Relaxed structures from a DFT study of these cases, among others:
- a bilayer of MoSSe (Se-Mo-S from the bottom) on WSe2 in AbA BaB stacking; sites lettered from the bottom, anions in capitals, strained to a common lattice
- a bilayer of MoSSe (Se-Mo-S from the bottom) on WSe2 in AbA CbC stacking; sites lettered from the bottom, anions in capitals, strained to a common lattice
- a bilayer of MoSSe (Se-Mo-S from the bottom) on WSe2 midway between AbA BaB and AbA CbC stacking; sites lettered from the bottom, anions in capitals, strained to a common lattice
- a bilayer of MoSSe (Se-Mo-S from the bottom) on WSe2 in AbA AcA stacking; sites lettered from the bottom, anions in capitals, strained to a common lattice
- a bilayer of MoSSe (Se-Mo-S from the bottom) on WSe2 sliding from AbA BaB to AbA CbC stacking; sites lettered from the bottom, anions in capitals, strained to a common lattice
- a bilayer of MoSSe (Se-Mo-S from the bottom) on WSe2 with its upper layer shifted 1/6 of the cell's long diagonal from AbA AcA stacking; sites lettered from the bottom, anions in capitals, strained to a common lattice
- a bilayer of MoSSe (Se-Mo-S from the bottom) on WSe2 with its upper layer shifted 5/12 of the cell's long diagonal from AbA AcA stacking; sites lettered from the bottom, anions in capitals, strained to a common lattice
- a bilayer of MoSSe (Se-Mo-S from the bottom) on WSe2 with its upper layer shifted 7/12 of the cell's long diagonal from AbA AcA stacking; sites lettered from the bottom, anions in capitals, strained to a common lattice

They can include metastable forms, forms that only their symmetry keeps from distorting, and reference structures, such as a clean host or a free molecule. Many lattices were held, and may come from another functional.

A free-standing sheet (1 Mo, 1 S, 3 Se and 1 W atoms), relaxed in r2SCAN+rVV10:
6
Lattice="2.8308 -1.6344 0 2.8308 1.6344 0 0 0 24" pbc="T T F"
Se 0 0 6.796
W 1.887 0 8.475
Se 0 0 10.156
Se 0 0 14.005
Mo 3.774 0 15.689
S 0 0 17.204

A free-standing sheet (1 Mo, 1 S, 3 Se and 1 W atoms), relaxed in r2SCAN+rVV10 with the layers' lateral shift held:
6
Lattice="2.8308 -1.6344 0 2.8308 1.6344 0 0 0 24" pbc="T T F"
Se 0.002 0 6.912
W 1.887 0 8.592
Se 5.659 0 10.273
Se 0.946 0 13.889
Mo 4.718 0 15.572
S 0.941 0 17.087

A free-standing sheet (1 Mo, 1 S, 3 Se and 1 W atoms), relaxed in r2SCAN+rVV10:
6
Lattice="2.8308 -1.6344 0 2.8308 1.6344 0 0 0 24" pbc="T T F"
Se 0 0 7.081
W 1.887 0 8.76
Se 0 0 10.441
Se 1.887 0 13.72
Mo 0 0 15.404
S 1.887 0 16.919

A free-standing sheet (1 Mo, 1 S, 3 Se and 1 W atoms), relaxed in r2SCAN+rVV10 with the layers' lateral shift held:
6
Lattice="2.8308 -1.6344 0 2.8308 1.6344 0 0 0 24" pbc="T T F"
Se 5.66 0 7.051
W 1.887 0 8.73
Se 0.001 0 10.411
Se 2.358 0 13.75
Mo 0.472 0 15.434
S 2.36 0 16.949

A free-standing sheet (1 Mo, 1 S, 3 Se and 1 W atoms), relaxed in r2SCAN+rVV10 with the layers' lateral shift held:
6
Lattice="2.8308 -1.6344 0 2.8308 1.6344 0 0 0 24" pbc="T T F"
Se 5.661 0 7.011
W 1.888 0 8.69
Se 0.001 0 10.371
Se 2.83 0 13.79
Mo 0.943 0 15.474
S 2.832 0 16.989

A free-standing sheet (1 Mo, 1 S, 3 Se and 1 W atoms), relaxed in r2SCAN+rVV10 with the layers' lateral shift held:
6
Lattice="2.8308 -1.6344 0 2.8308 1.6344 0 0 0 24" pbc="T T F"
Se 0 0 7.009
W 1.887 0 8.689
Se 0 0 10.369
Se 3.303 0 13.793
Mo 1.415 0 15.476
S 3.302 0 16.991

A free-standing sheet (1 Mo, 1 S, 3 Se and 1 W atoms), relaxed in r2SCAN+rVV10:
6
Lattice="2.8308 -1.6344 0 2.8308 1.6344 0 0 0 24" pbc="T T F"
Se 0 0 7.024
W 1.887 0 8.704
Se 0 0 10.384
Se 3.774 0 13.778
Mo 1.887 0 15.461
S 3.774 0 16.976

A free-standing sheet (1 Mo, 1 S, 3 Se and 1 W atoms), relaxed in r2SCAN+rVV10 with the layers' lateral shift held:
6
Lattice="2.8308 -1.6344 0 2.8308 1.6344 0 0 0 24" pbc="T T F"
Se 5.66 0 6.898
W 1.887 0 8.578
Se 0.002 0 10.258
Se 4.716 0 13.903
Mo 2.831 0 15.587
S 4.72 0 17.102

A free-standing sheet (1 Mo, 1 S, 3 Se and 1 W atoms), relaxed in rev-vdW-DF2:
6
Lattice="2.8254 -1.6313 0 2.8254 1.6313 0 0 0 24" pbc="T T F"
Se 0 0 6.804
W 1.884 0 8.504
Se 0 0 10.207
Se 0 0 13.968
Mo 3.767 0 15.67
S 0 0 17.196

A free-standing sheet (1 Mo, 1 S, 3 Se and 1 W atoms), relaxed in rev-vdW-DF2 with the layers' lateral shift held:
6
Lattice="2.8254 -1.6313 0 2.8254 1.6313 0 0 0 24" pbc="T T F"
Se 0.003 0 6.919
W 1.884 0 8.619
Se 5.648 0 10.321
Se 0.944 0 13.853
Mo 4.709 0 15.556
S 0.939 0 17.081

A free-standing sheet (1 Mo, 1 S, 3 Se and 1 W atoms), relaxed in rev-vdW-DF2:
6
Lattice="2.8254 -1.6313 0 2.8254 1.6313 0 0 0 24" pbc="T T F"
Se 0 0 7.094
W 1.884 0 8.794
Se 0 0 10.497
Se 1.884 0 13.678
Mo 0 0 15.381
S 1.884 0 16.906

A free-standing sheet (1 Mo, 1 S, 3 Se and 1 W atoms), relaxed in rev-vdW-DF2 with the layers' lateral shift held:
6
Lattice="2.8254 -1.6313 0 2.8254 1.6313 0 0 0 24" pbc="T T F"
Se 5.649 0 7.058
W 1.884 0 8.758
Se 0.002 0 10.461
Se 2.353 0 13.714
Mo 0.471 0 15.416
S 2.356 0 16.942

A free-standing sheet (1 Mo, 1 S, 3 Se and 1 W atoms), relaxed in rev-vdW-DF2 with the layers' lateral shift held:
6
Lattice="2.8254 -1.6313 0 2.8254 1.6313 0 0 0 24" pbc="T T F"
Se 5.65 0 7.015
W 1.884 0 8.715
Se 0.001 0 10.417
Se 2.825 0 13.758
Mo 0.942 0 15.46
S 2.826 0 16.985

A free-standing sheet (1 Mo, 1 S, 3 Se and 1 W atoms), relaxed in rev-vdW-DF2 with the layers' lateral shift held:
6
Lattice="2.8254 -1.6313 0 2.8254 1.6313 0 0 0 24" pbc="T T F"
Se 0 0 7.013
W 1.884 0 8.714
Se 0 0 10.415
Se 3.297 0 13.759
Mo 1.412 0 15.461
S 3.296 0 16.987

A free-standing sheet (1 Mo, 1 S, 3 Se and 1 W atoms), relaxed in rev-vdW-DF2:
6
Lattice="2.8254 -1.6313 0 2.8254 1.6313 0 0 0 24" pbc="T T F"
Se 0 0 7.029
W 1.884 0 8.729
Se 0 0 10.431
Se 3.767 0 13.744
Mo 1.884 0 15.445
S 3.767 0 16.971

A free-standing sheet (1 Mo, 1 S, 3 Se and 1 W atoms), relaxed in rev-vdW-DF2 with the layers' lateral shift held:
6
Lattice="2.8254 -1.6313 0 2.8254 1.6313 0 0 0 24" pbc="T T F"
Se 5.649 0 6.9
W 1.884 0 8.6
Se 0.002 0 10.303
Se 4.707 0 13.872
Mo 2.826 0 15.574
S 4.711 0 17.1

A free-standing sheet (1 Mo, 1 S, 3 Se and 1 W atoms), relaxed in optB86b-vdW:
6
Lattice="2.8234 -1.6301 0 2.8234 1.6301 0 0 0 24" pbc="T T F"
Se 0 0 6.8
W 1.882 0 8.501
Se 0 0 10.204
Se 0 0 13.971
Mo 3.765 0 15.674
S 0 0 17.199

A free-standing sheet (1 Mo, 1 S, 3 Se and 1 W atoms), relaxed in optB86b-vdW with the layers' lateral shift held:
6
Lattice="2.8234 -1.6301 0 2.8234 1.6301 0 0 0 24" pbc="T T F"
Se 0.002 0 6.913
W 1.882 0 8.613
Se 5.644 0 10.316
Se 0.944 0 13.859
Mo 4.706 0 15.561
S 0.939 0 17.087

A free-standing sheet (1 Mo, 1 S, 3 Se and 1 W atoms), relaxed in optB86b-vdW:
6
Lattice="2.8234 -1.6301 0 2.8234 1.6301 0 0 0 24" pbc="T T F"
Se 0 0 7.087
W 1.882 0 8.788
Se 0 0 10.491
Se 1.882 0 13.684
Mo 0 0 15.387
S 1.882 0 16.913

A free-standing sheet (1 Mo, 1 S, 3 Se and 1 W atoms), relaxed in optB86b-vdW with the layers' lateral shift held:
6
Lattice="2.8234 -1.6301 0 2.8234 1.6301 0 0 0 24" pbc="T T F"
Se 5.645 0 7.052
W 1.882 0 8.752
Se 0.001 0 10.456
Se 2.351 0 13.719
Mo 0.47 0 15.422
S 2.354 0 16.948

A free-standing sheet (1 Mo, 1 S, 3 Se and 1 W atoms), relaxed in optB86b-vdW with the layers' lateral shift held:
6
Lattice="2.8234 -1.6301 0 2.8234 1.6301 0 0 0 24" pbc="T T F"
Se 5.646 0 7.006
W 1.883 0 8.707
Se 0.001 0 10.409
Se 2.823 0 13.766
Mo 0.941 0 15.468
S 2.824 0 16.994

A free-standing sheet (1 Mo, 1 S, 3 Se and 1 W atoms), relaxed in optB86b-vdW with the layers' lateral shift held:
6
Lattice="2.8234 -1.6301 0 2.8234 1.6301 0 0 0 24" pbc="T T F"
Se 0 0 7.005
W 1.882 0 8.706
Se 0 0 10.408
Se 3.294 0 13.767
Mo 1.411 0 15.469
S 3.294 0 16.995

A free-standing sheet (1 Mo, 1 S, 3 Se and 1 W atoms), relaxed in optB86b-vdW:
6
Lattice="2.8234 -1.6301 0 2.8234 1.6301 0 0 0 24" pbc="T T F"
Se 0 0 7.021
W 1.882 0 8.722
Se 0 0 10.425
Se 3.765 0 13.75
Mo 1.882 0 15.452
S 3.765 0 16.979

A free-standing sheet (1 Mo, 1 S, 3 Se and 1 W atoms), relaxed in optB86b-vdW with the layers' lateral shift held:
6
Lattice="2.8234 -1.6301 0 2.8234 1.6301 0 0 0 24" pbc="T T F"
Se 5.645 0 6.895
W 1.882 0 8.596
Se 0.002 0 10.298
Se 4.704 0 13.877
Mo 2.824 0 15.579
S 4.707 0 17.105

A free-standing sheet (1 Mo, 1 S, 3 Se and 1 W atoms), relaxed in LDA:
6
Lattice="2.7853 -1.6081 0 2.7853 1.6081 0 0 0 24" pbc="T T F"
Se 0 0 6.834
W 1.857 0 8.519
Se 0 0 10.205
Se 0 0 13.971
Mo 3.714 0 15.656
S 0 0 17.166

A free-standing sheet (1 Mo, 1 S, 3 Se and 1 W atoms), relaxed in LDA with the layers' lateral shift held:
6
Lattice="2.7853 -1.6081 0 2.7853 1.6081 0 0 0 24" pbc="T T F"
Se 0.002 0 6.969
W 1.857 0 8.654
Se 5.569 0 10.341
Se 0.93 0 13.835
Mo 4.642 0 15.521
S 0.926 0 17.031

A free-standing sheet (1 Mo, 1 S, 3 Se and 1 W atoms), relaxed in LDA:
6
Lattice="2.7853 -1.6081 0 2.7853 1.6081 0 0 0 24" pbc="T T F"
Se 0 0 7.182
W 1.857 0 8.866
Se 0 0 10.555
Se 1.857 0 13.621
Mo 0 0 15.308
S 1.857 0 16.818

A free-standing sheet (1 Mo, 1 S, 3 Se and 1 W atoms), relaxed in LDA with the layers' lateral shift held:
6
Lattice="2.7853 -1.6081 0 2.7853 1.6081 0 0 0 24" pbc="T T F"
Se 5.569 0 7.14
W 1.857 0 8.824
Se 0.002 0 10.512
Se 2.319 0 13.664
Mo 0.464 0 15.35
S 2.323 0 16.86

A free-standing sheet (1 Mo, 1 S, 3 Se and 1 W atoms), relaxed in LDA with the layers' lateral shift held:
6
Lattice="2.7853 -1.6081 0 2.7853 1.6081 0 0 0 24" pbc="T T F"
Se 5.569 0 7.081
W 1.857 0 8.766
Se 0.001 0 10.453
Se 2.784 0 13.723
Mo 0.928 0 15.409
S 2.787 0 16.919

A free-standing sheet (1 Mo, 1 S, 3 Se and 1 W atoms), relaxed in LDA with the layers' lateral shift held:
6
Lattice="2.7853 -1.6081 0 2.7853 1.6081 0 0 0 24" pbc="T T F"
Se 0 0 7.069
W 1.857 0 8.754
Se 0 0 10.44
Se 3.25 0 13.735
Mo 1.393 0 15.42
S 3.25 0 16.931

A free-standing sheet (1 Mo, 1 S, 3 Se and 1 W atoms), relaxed in LDA:
6
Lattice="2.7853 -1.6081 0 2.7853 1.6081 0 0 0 24" pbc="T T F"
Se 0 0 7.085
W 1.857 0 8.77
Se 0 0 10.457
Se 3.714 0 13.719
Mo 1.857 0 15.404
S 3.714 0 16.915

A free-standing sheet (1 Mo, 1 S, 3 Se and 1 W atoms), relaxed in LDA with the layers' lateral shift held:
6
Lattice="2.7853 -1.6081 0 2.7853 1.6081 0 0 0 24" pbc="T T F"
Se 5.57 0 6.941
W 1.857 0 8.626
Se 0.001 0 10.312
Se 4.641 0 13.863
Mo 2.785 0 15.549
S 4.643 0 17.059

A free-standing sheet (1 Mo, 1 S, 3 Se and 1 W atoms), relaxed in r2SCAN+rVV10 with the layers' lateral shift held:
6
Lattice="2.8308 -1.6344 0 2.8308 1.6344 0 0 0 24" pbc="T T F"
Se 2.83 1.632 6.966
W 1.887 0 8.646
Se 2.831 -1.631 10.326
Se 2.83 0.405 13.835
Mo 0.943 0.409 15.519
S 2.831 0.411 17.034
